Relaxed point defects in V3P2O8 (Cmce)

Each is one defect in a periodic cell, named by the atoms that it adds and removes. Nearby atoms may have rearranged, and its site needn't be the most stable one. Unless it was free, the lattice is the bulk crystal's, which may come from another functional.

One V vacancy (O64P16V23, net moment 2.4 μB), relaxed in r2SCAN+U:
103
Lattice="2.8984 -5.5897 8.1085 -2.9787 5.6042 8.148 -17.7694 11.1774 16.3552" pbc="T T T"
O -0.051 -0.137 2.132
O -1.388 1.352 4.169
V -4.492 4.175 6.12
O -2.99 2.713 6.36
P -3 1.419 7.193
O -4.258 1.337 8.064
O -1.733 1.339 8.05
O -4.667 4.259 8.242
O -7.192 4.257 8.256
P -5.924 4.176 9.113
O -5.935 2.883 9.946
O -2.985 -0.191 10.093
V -1.55 1.498 10.148
O -5.918 5.421 10.119
V 1.385 -4.126 10.153
O -0.035 -0.109 10.249
V -4.433 1.421 10.187
O -8.841 5.45 10.317
V -10.415 6.962 10.303
O -0.047 -2.624 10.368
O -3.045 2.95 10.354
P -0.047 -1.356 11.235
P -3.036 4.2 11.268
O -1.317 -1.32 12.099
O -7.536 4.244 12.138
O -4.345 4.25 12.097
V -3.013 0.003 12.207
V -5.951 5.6 12.227
O -4.709 1.326 12.316
O -1.339 1.342 12.265
O -10.083 6.998 12.317
O -7.559 6.951 12.357
P -5.979 1.362 13.18
P -8.868 7 13.186
O -5.98 2.63 14.047
O -8.858 8.25 14.1
V -4.541 4.158 14.231
O -8.873 5.732 14.174
O -3.04 0.197 14.322
V -7.411 4.132 14.262
O -5.985 5.779 14.335
V -13.407 9.719 14.308
V -10.353 9.702 14.306
O -3.012 2.729 14.481
O -11.87 8.312 14.549
P -3.032 1.445 15.322
P -11.877 6.983 15.347
O -4.293 1.362 16.194
O -1.768 1.36 16.195
O -13.136 6.942 16.243
O -10.6 6.945 16.228
V -8.936 5.588 16.293
V -11.876 11.19 16.344
O -4.712 4.248 16.369
O -7.237 4.251 16.368
O -16.093 9.828 16.434
O -13.557 9.831 16.418
V -17.757 11.185 16.368
P -5.972 4.166 17.241
P -14.817 9.79 17.314
O -5.992 2.881 18.081
O -14.824 8.461 18.112
V -4.464 1.453 18.332
O -11.863 5.394 18.265
V -10.418 7.04 18.311
O -14.813 10.997 18.275
O -8.925 5.431 18.428
V -13.287 7.054 18.354
O -11.808 8.543 18.533
V -16.242 12.56 18.47
O -8.938 2.907 18.593
P -8.939 4.188 19.431
P -11.829 9.788 19.448
O -10.209 4.262 20.291
O -7.666 4.268 20.298
O -16.611 9.776 20.345
O -13.038 9.78 20.322
V -11.898 5.592 20.385
O -13.586 6.921 20.479
O -10.224 6.927 20.451
O -16.634 12.597 20.488
P -14.856 6.996 21.339
P -17.843 12.589 21.361
O -14.858 8.276 22.177
O -8.97 5.719 22.314
V -13.431 9.817 22.34
O -17.852 11.323 22.344
O -17.864 13.834 22.277
V -16.279 9.811 22.359
O -11.932 5.789 22.505
O -14.86 11.38 22.534
V -19.254 15.337 22.498
O -11.906 8.32 22.68
P -11.921 7.028 23.524
O -13.18 6.948 24.393
O -10.653 6.946 24.385
O -16.12 9.841 24.532
O -13.594 9.84 24.525
V -17.796 11.187 24.465
P -14.853 9.76 25.394
O -14.868 8.467 26.238
O -16.551 9.861 28.467
O -17.849 11.357 30.489
